Relaxed structures: Sb(0001) on TiN(001) (rock salt structure)

The metal film is strained to fit the substrate, and the learned potential PET-MAD placed it. DFT then relaxed the substrate's upper half and the film's two nearest planes, with the rest of the film rigid.

The substrate's slab alone (44 N and 44 Ti atoms), relaxed in r2SCAN+rVV10:
88
Lattice="2.9876 2.9876 0 -17.9258 14.9382 0 0 0 29.5785" pbc="T T F"
N -2.988 2.987 5.5
N 0 2.987 5.5
N 2.987 2.987 5.5
N -5.976 5.975 5.5
N -2.988 5.975 5.5
N -8.963 8.963 5.5
N -5.976 8.963 5.5
N -11.951 11.95 5.5
N -8.963 11.95 5.5
N -14.938 14.938 5.5
N -11.951 14.938 5.5
Ti -1.494 1.493 5.66
Ti 1.494 1.493 5.66
Ti -4.482 4.481 5.66
Ti -1.494 4.481 5.66
Ti -7.469 7.469 5.66
Ti -4.482 7.469 5.66
Ti -10.457 10.456 5.66
Ti -7.469 10.456 5.66
Ti -13.445 13.444 5.66
Ti -10.457 13.444 5.66
Ti -13.445 16.431 5.66
Ti 0 0 7.657
N -1.494 1.494 7.657
N 1.494 1.494 7.657
Ti -2.988 2.988 7.657
Ti 0 2.988 7.657
N -4.481 4.481 7.657
N -1.494 4.481 7.657
Ti -5.975 5.975 7.657
Ti -2.988 5.975 7.657
N -7.469 7.469 7.657
N -4.481 7.469 7.657
Ti -8.963 8.963 7.657
Ti -5.975 8.963 7.657
N -10.457 10.457 7.657
N -7.469 10.457 7.657
Ti -11.95 11.95 7.657
Ti -8.963 11.95 7.657
N -13.444 13.444 7.657
N -10.457 13.444 7.657
Ti -14.938 14.938 7.657
Ti -11.95 14.938 7.657
N -13.444 16.432 7.657
N 0.001 0 9.786
Ti -1.493 1.494 9.758
Ti 1.494 1.494 9.758
N -2.987 2.988 9.786
N 0 2.988 9.786
Ti -4.481 4.482 9.758
Ti -1.493 4.482 9.758
N -5.975 5.976 9.786
N -2.987 5.976 9.786
Ti -7.469 7.469 9.758
Ti -4.481 7.469 9.758
N -8.962 8.963 9.786
N -5.975 8.963 9.786
Ti -10.456 10.457 9.758
Ti -7.469 10.457 9.758
N -11.95 11.951 9.786
N -8.962 11.951 9.786
Ti -13.444 13.445 9.758
Ti -10.456 13.445 9.758
N -14.938 14.938 9.786
N -11.95 14.938 9.786
Ti -13.444 16.432 9.758
Ti 0.001 0 11.778
Ti -2.987 2.988 11.778
Ti 0.001 2.988 11.778
Ti -5.975 5.976 11.778
Ti -2.987 5.976 11.778
Ti -8.962 8.963 11.778
Ti -5.975 8.963 11.778
Ti -11.95 11.951 11.778
Ti -8.962 11.951 11.778
Ti -14.937 14.938 11.778
Ti -11.95 14.938 11.778
N -1.493 1.494 11.935
N 1.494 1.494 11.935
N -4.481 4.482 11.935
N -1.493 4.482 11.935
N -7.468 7.469 11.935
N -4.481 7.469 11.935
N -10.456 10.457 11.935
N -7.468 10.457 11.935
N -13.444 13.445 11.935
N -10.456 13.445 11.935
N -13.444 16.432 11.935

The strained film alone (36 Sb atoms), relaxed in r2SCAN+rVV10:
36
Lattice="2.9876 2.9876 0 -17.9258 14.9382 0 0 0 29.5785" pbc="T T F"
Sb -0.02 4.999 14.143
Sb -4.502 5.995 14.143
Sb -5.995 9.978 14.143
Sb -10.477 10.974 14.143
Sb -11.971 14.957 14.143
Sb -16.452 15.953 14.143
Sb -0.536 2.598 15.642
Sb -2.03 6.582 15.642
Sb -6.511 7.578 15.642
Sb -8.005 11.561 15.642
Sb -12.486 12.557 15.642
Sb -13.98 16.541 15.642
Sb 1.96 3.063 17.995
Sb -2.522 4.059 17.995
Sb -4.016 8.043 17.995
Sb -8.497 9.039 17.995
Sb -9.991 13.022 17.995
Sb -14.472 14.018 17.995
Sb -0.032 4.723 19.506
Sb -4.514 5.719 19.506
Sb -6.007 9.703 19.506
Sb -10.489 10.698 19.506
Sb -11.983 14.682 19.506
Sb -16.464 15.678 19.506
Sb -0.53 2.399 21.777
Sb -2.024 6.383 21.777
Sb -6.505 7.379 21.777
Sb -7.999 11.362 21.777
Sb -12.481 12.358 21.777
Sb -13.974 16.342 21.777
Sb 1.96 3.063 23.287
Sb -2.522 4.059 23.287
Sb -4.016 8.043 23.287
Sb -8.497 9.039 23.287
Sb -9.991 13.022 23.287
Sb -14.472 14.018 23.287
